Relaxed structures: P-4m2 HgCdTe2(112) [zincblende (110)] on P63/mmc MoTe2(0001)

2 cells of HgCdTe2(112) on 11 of MoTe2(0001), with [11-1] along [5-4-10]; the film is strained by +2.9% and −3.4% in the plane and +0.7% along its normal. The learned potential PET-MAD placed the film on the substrate, for up to three pairs of terminations. DFT then relaxed up to 6 Å on each side of the interface, with the rest of the substrate held and the rest of the film rigid, and the same atoms of each slab alone.

The interface (20 Cd, 20 Hg, 44 Mo and 128 Te atoms), relaxed in r2SCAN+rVV10:
212
Lattice="-1.7729 9.2123 0 -12.4104 -3.0708 0 0 0 64" pbc="T T F"
Te -10.642 -2.047 7.171
Te -12.415 1.024 7.171
Te -8.87 1.024 7.171
Te -5.324 1.024 7.171
Te -1.778 1.024 7.171
Te -10.642 4.094 7.171
Te -7.097 4.094 7.171
Te -3.551 4.094 7.171
Te -8.87 7.165 7.171
Te -5.324 7.165 7.171
Te -1.778 7.165 7.171
Mo -12.417 -1.023 8.961
Mo -8.872 -1.023 8.961
Mo -5.326 -1.023 8.961
Mo -10.644 2.048 8.961
Mo -7.099 2.048 8.961
Mo -3.553 2.048 8.961
Mo -12.417 5.119 8.961
Mo -8.872 5.119 8.961
Mo -5.326 5.119 8.961
Mo -1.78 5.119 8.961
Mo -3.553 8.19 8.961
Te -10.643 -2.047 10.755
Te -12.416 1.024 10.755
Te -8.87 1.023 10.755
Te -5.325 1.024 10.755
Te -1.779 1.024 10.755
Te -10.643 4.094 10.755
Te -7.098 4.094 10.755
Te -3.552 4.094 10.755
Te -8.87 7.165 10.755
Te -5.325 7.165 10.755
Te -1.779 7.165 10.755
Te -12.41 -1.024 14.233
Te -8.865 -1.024 14.233
Te -5.319 -1.024 14.233
Te -10.637 2.047 14.233
Te -7.092 2.047 14.233
Te -3.546 2.047 14.233
Te -12.41 5.118 14.233
Te -8.865 5.118 14.233
Te -5.319 5.118 14.233
Te -1.773 5.118 14.233
Te -3.546 8.189 14.233
Mo -10.637 -2.047 16.028
Mo -12.41 1.024 16.028
Mo -8.865 1.024 16.028
Mo -5.319 1.024 16.028
Mo -1.773 1.024 16.028
Mo -10.637 4.094 16.028
Mo -7.092 4.094 16.028
Mo -3.546 4.094 16.028
Mo -8.865 7.165 16.028
Mo -5.319 7.165 16.028
Mo -1.773 7.165 16.028
Te -12.41 -1.024 17.823
Te -8.865 -1.024 17.823
Te -5.319 -1.024 17.823
Te -10.637 2.047 17.823
Te -7.092 2.047 17.823
Te -3.546 2.047 17.823
Te -12.41 5.118 17.823
Te -8.865 5.118 17.823
Te -5.319 5.118 17.823
Te -1.773 5.118 17.823
Te -3.546 8.189 17.823
Te -10.637 -2.047 21.352
Te -12.41 1.024 21.352
Te -8.865 1.024 21.352
Te -5.319 1.024 21.352
Te -1.773 1.024 21.352
Te -10.637 4.094 21.352
Te -7.092 4.094 21.352
Te -3.546 4.094 21.352
Te -8.865 7.165 21.352
Te -5.319 7.165 21.352
Te -1.773 7.165 21.352
Mo -12.41 -1.024 23.148
Mo -8.865 -1.024 23.148
Mo -5.319 -1.024 23.148
Mo -10.637 2.047 23.148
Mo -7.092 2.047 23.148
Mo -3.546 2.047 23.148
Mo -12.41 5.118 23.148
Mo -8.865 5.118 23.148
Mo -5.319 5.118 23.148
Mo -1.773 5.118 23.148
Mo -3.546 8.189 23.148
Te -10.637 -2.047 24.943
Te -12.41 1.024 24.943
Te -8.865 1.024 24.943
Te -5.319 1.024 24.943
Te -1.773 1.024 24.943
Te -10.637 4.094 24.943
Te -7.092 4.094 24.943
Te -3.546 4.094 24.943
Te -8.865 7.165 24.943
Te -5.319 7.165 24.943
Te -1.773 7.165 24.943
Te -12.395 -1.025 28.432
Te -8.862 -1.037 28.418
Te -5.312 -1.029 28.405
Te -10.621 2.043 28.421
Te -7.08 2.044 28.415
Te -3.525 2.037 28.411
Te -12.394 5.117 28.433
Te -8.85 5.105 28.416
Te -5.308 5.103 28.408
Te -1.759 5.119 28.416
Te -3.515 8.195 28.408
Mo -10.625 -2.048 30.232
Mo -12.401 1.032 30.213
Mo -8.845 1.007 30.206
Mo -5.303 1.026 30.2
Mo -1.764 1.017 30.219
Mo -10.613 4.089 30.217
Mo -7.083 4.089 30.218
Mo -3.534 4.081 30.2
Mo -8.863 7.148 30.202
Mo -5.289 7.163 30.179
Mo -1.765 7.163 30.218
Te -5.296 -1.04 31.943
Te -12.408 -1.008 32.003
Te -8.844 -1.03 32.019
Te -10.608 2.037 31.997
Te -7.077 2.032 32.002
Te -3.539 2.043 32.012
Te -12.391 5.103 32.009
Te -8.846 5.115 32.021
Te -5.296 5.131 31.979
Te -1.778 5.11 31.998
Te -3.538 8.182 32.013
Te -12.312 2.323 35.448
Te -6.145 3.898 35.431
Te -11.444 -2.312 35.49
Te -5.287 -0.681 35.567
Cd -10.616 0.237 36.19
Cd -4.397 1.864 36.204
Hg -11.488 4.851 36.237
Hg -5.343 6.435 36.213
Cd -0.41 0.421 37.92
Hg -7.402 3.494 37.886
Hg -1.215 5.064 37.887
Cd -6.649 -1.106 37.968
Te -8.635 0.886 38.019
Te -2.395 2.43 38.027
Te -9.477 5.457 38.047
Te -3.302 7.005 38.021
Te -11.316 -2.24 40.309
Te -5.111 -0.705 40.309
Hg -10.2 0.377 40.316
Hg -3.995 1.913 40.316
Te -12.205 2.376 40.322
Te -6 3.912 40.322
Cd -11.089 4.993 40.312
Cd -4.883 6.529 40.312
Hg -6.657 -1.145 42.644
Hg -0.452 0.391 42.644
Te -8.662 0.854 42.65
Te -2.457 2.389 42.65
Cd -7.545 3.471 42.64
Cd -1.34 5.006 42.64
Te -9.546 5.45 42.638
Te -3.341 6.985 42.638
Te -11.324 -2.204 44.978
Te -5.119 -0.668 44.978
Cd -10.207 0.413 44.969
Cd -4.002 1.949 44.969
Te -12.208 2.392 44.966
Te -6.003 3.928 44.966
Hg -11.092 5.01 44.972
Hg -4.887 6.545 44.972
Cd -6.664 -1.109 47.297
Cd -0.459 0.426 47.297
Te -8.665 0.87 47.294
Te -2.459 2.405 47.294
Hg -7.548 3.488 47.3
Hg -1.343 5.023 47.3
Te -9.554 5.486 47.306
Te -3.348 7.022 47.306
Te -11.327 -2.188 49.622
Te -5.121 -0.652 49.622
Hg -10.21 0.43 49.629
Hg -4.005 1.965 49.629
Te -12.216 2.429 49.634
Te -6.01 3.964 49.634
Cd -11.099 5.045 49.625
Cd -4.894 6.581 49.625
Hg -6.667 -1.093 51.957
Hg -0.462 0.443 51.957
Te -8.672 0.906 51.962
Te -2.467 2.442 51.962
Cd -7.555 3.523 51.953
Cd -1.35 5.059 51.953
Te -9.556 5.502 51.95
Te -3.351 7.038 51.95
Te -11.267 -2.159 54.247
Te -5.062 -0.623 54.247
Te -12.172 2.476 54.239
Te -5.967 4.012 54.239
Cd -10.181 0.48 54.342
Cd -3.976 2.015 54.342
Hg -10.95 5.108 54.406
Hg -4.745 6.643 54.406
Cd -7.101 -1.224 56.028
Cd -0.896 0.311 56.028
Hg -7.971 3.321 56.037
Hg -1.766 4.856 56.037
Te -8.845 0.815 56.81
Te -2.64 2.35 56.81
Te -9.653 5.44 56.858
Te -3.447 6.975 56.858

The strained slab of P-4m2 HgCdTe2(112) [zincblende (110)] alone (20 Cd, 20 Hg and 40 Te atoms), relaxed in r2SCAN+rVV10:
80
Lattice="-1.7729 9.2123 0 -12.4104 -3.0708 0 0 0 34.56" pbc="T T F"
Te -11.446 -2.258 6.62
Te -5.241 -0.722 6.62
Te -12.305 2.328 6.578
Te -6.1 3.864 6.579
Cd -10.624 0.266 7.427
Cd -4.419 1.802 7.428
Hg -11.541 4.867 7.387
Hg -5.337 6.403 7.388
Cd -6.601 -1.112 9.05
Cd -0.395 0.423 9.05
Hg -7.415 3.532 9.022
Hg -1.21 5.067 9.022
Te -8.588 0.891 9.192
Te -2.382 2.425 9.192
Te -9.495 5.471 9.178
Te -3.29 7.006 9.178
Te -11.312 -2.247 11.452
Te -5.107 -0.711 11.452
Hg -10.196 0.371 11.459
Hg -3.991 1.906 11.459
Te -12.201 2.37 11.464
Te -5.996 3.905 11.464
Cd -11.085 4.987 11.455
Cd -4.88 6.522 11.455
Hg -6.653 -1.151 13.787
Hg -0.448 0.384 13.787
Te -8.658 0.847 13.793
Te -2.453 2.383 13.793
Cd -7.541 3.464 13.783
Cd -1.336 5 13.783
Te -9.542 5.443 13.78
Te -3.337 6.979 13.78
Te -11.32 -2.21 16.121
Te -5.115 -0.675 16.121
Cd -10.203 0.407 16.111
Cd -3.998 1.942 16.111
Te -12.204 2.386 16.108
Te -5.999 3.921 16.108
Hg -11.088 5.003 16.115
Hg -4.883 6.539 16.115
Cd -6.66 -1.116 18.44
Cd -0.455 0.42 18.44
Te -8.661 0.863 18.437
Te -2.455 2.399 18.437
Hg -7.545 3.481 18.443
Hg -1.339 5.016 18.443
Te -9.55 5.48 18.449
Te -3.345 7.015 18.449
Te -11.323 -2.194 20.765
Te -5.117 -0.659 20.765
Hg -10.206 0.423 20.771
Hg -4.001 1.959 20.771
Te -12.212 2.422 20.777
Te -6.006 3.958 20.777
Cd -11.095 5.039 20.768
Cd -4.89 6.574 20.768
Hg -6.663 -1.099 23.099
Hg -0.458 0.436 23.099
Te -8.668 0.9 23.105
Te -2.463 2.435 23.105
Cd -7.552 3.517 23.096
Cd -1.346 5.052 23.096
Te -9.552 5.496 23.093
Te -3.347 7.031 23.093
Te -11.263 -2.165 25.39
Te -5.058 -0.63 25.39
Te -12.168 2.47 25.382
Te -5.963 4.005 25.382
Cd -10.177 0.473 25.485
Cd -3.972 2.009 25.485
Hg -10.946 5.101 25.549
Hg -4.741 6.637 25.549
Cd -7.097 -1.231 27.171
Cd -0.892 0.304 27.171
Hg -7.967 3.314 27.18
Hg -1.762 4.85 27.18
Te -8.842 0.808 27.953
Te -2.636 2.344 27.953
Te -9.649 5.433 28
Te -3.444 6.969 28
